Relaxed surfaces of GeNa2MgO4 (I-4)

Miller indices refer to the conventional cell with roughly a = 5.1 Å, c = 8.2 Å. A slab's termination, or an adsorbate's site, needn't be the most stable one. Unless it was free, the lattice is the bulk crystal's, which may come from another functional.

A (100) slab (3 Ge, 3 Mg, 6 Na and 12 O atoms), relaxed in RPBE with the first 10 atoms held:
24
Lattice="5.2288 0 0 0 8.3963 0 0 0 22.4469" pbc="T T F"
O 4.343 1.005 9.808
O 3.5 5.203 10.024
O 1.415 3.193 10.338
Na 2.614 0 11.223
Mg 0 2.099 11.223
Ge 2.614 4.198 11.223
Na 0 6.297 11.223
O 3.813 3.193 12.109
O 1.729 5.203 12.422
O 0.885 1.005 12.639
Na 2.779 0.9 7.02
O 0.594 1.308 7.358
O 4.015 7.456 7.674
Ge 0 0.103 8.522
Na 0.017 3.221 8.583
Mg 2.806 6.512 8.809
O 1.208 7.428 9.353
O 4.02 7.428 13.094
Mg 2.423 6.512 13.638
Ge 0 0.103 13.925
Na 5.212 3.221 13.864
O 1.214 7.456 14.773
O 4.635 1.308 15.089
Na 2.45 0.9 15.427

A (100) slab with H added as an adsorbate (3 Ge, 1 H, 3 Mg, 6 Na and 12 O atoms), relaxed in RPBE with the first 14 atoms held:
25
Lattice="5.2288 0 0 0 8.3963 0 0 0 22.4469" pbc="T T F"
Na 2.779 0.9 5.77
O 0.594 1.308 6.108
O 4.015 7.456 6.424
Ge 0 0.103 7.272
Na 0.017 3.221 7.333
Mg 2.806 6.512 7.559
O 1.208 7.428 8.103
O 4.343 1.005 8.558
O 3.5 5.203 8.774
O 1.415 3.193 9.088
Na 2.614 0 9.973
Mg 0 2.099 9.973
Ge 2.614 4.198 9.973
Na 0 6.297 9.973
O 3.818 3.21 10.893
O 1.746 5.233 11.191
O 0.921 0.988 11.382
O 3.968 7.489 11.753
Na 2.657 2.009 12.609
Na 5.222 4.254 12.555
Mg 2.538 6.403 12.574
Ge 0.071 8.363 12.581
O 1.124 7.321 13.51
O 4.562 1.269 13.723
H 4.599 0.927 14.634

A (100) slab with H added as an adsorbate (3 Ge, 1 H, 3 Mg, 6 Na and 12 O atoms), relaxed in RPBE with the first 14 atoms held:
25
Lattice="5.2288 0 0 0 8.3963 0 0 0 22.4469" pbc="T T F"
Na 2.779 0.9 5.77
O 0.594 1.308 6.108
O 4.015 7.456 6.424
Ge 0 0.103 7.272
Na 0.017 3.221 7.333
Mg 2.806 6.512 7.559
O 1.208 7.428 8.103
O 4.343 1.005 8.558
O 3.5 5.203 8.774
O 1.415 3.193 9.088
Na 2.614 0 9.973
Mg 0 2.099 9.973
Ge 2.614 4.198 9.973
Na 0 6.297 9.973
O 3.793 3.182 10.88
O 1.753 5.239 11.195
O 0.959 0.907 11.294
O 3.961 7.521 11.827
Ge 5.133 0.258 12.58
Mg 2.555 6.372 12.568
Na 2.559 1.975 12.695
Na 5.064 3.795 12.79
O 1.17 7.526 13.509
O 4.603 1.552 13.608
H 0.893 7.378 14.43

A (100) slab (3 Ge, 3 Mg, 6 Na and 12 O atoms), relaxed in RPBE with the first 14 atoms held:
24
Lattice="5.2288 0 0 0 8.3963 0 0 0 22.4469" pbc="T T F"
Na 2.779 0.9 5.77
O 0.594 1.308 6.108
O 4.015 7.456 6.424
Ge 0 0.103 7.272
Na 0.017 3.221 7.333
Mg 2.806 6.512 7.559
O 1.208 7.428 8.103
O 4.343 1.005 8.558
O 3.5 5.203 8.774
O 1.415 3.193 9.088
Na 2.614 0 9.973
Mg 0 2.099 9.973
Ge 2.614 4.198 9.973
Na 0 6.297 9.973
O 3.859 3.26 10.827
O 1.729 5.204 11.197
O 0.876 0.956 11.357
O 4.007 7.429 11.865
Mg 2.404 6.528 12.404
Na 5.228 3.276 12.6
Ge 5.221 0.109 12.677
O 1.202 7.474 13.547
O 4.634 1.348 13.809
Na 2.452 0.921 14.174
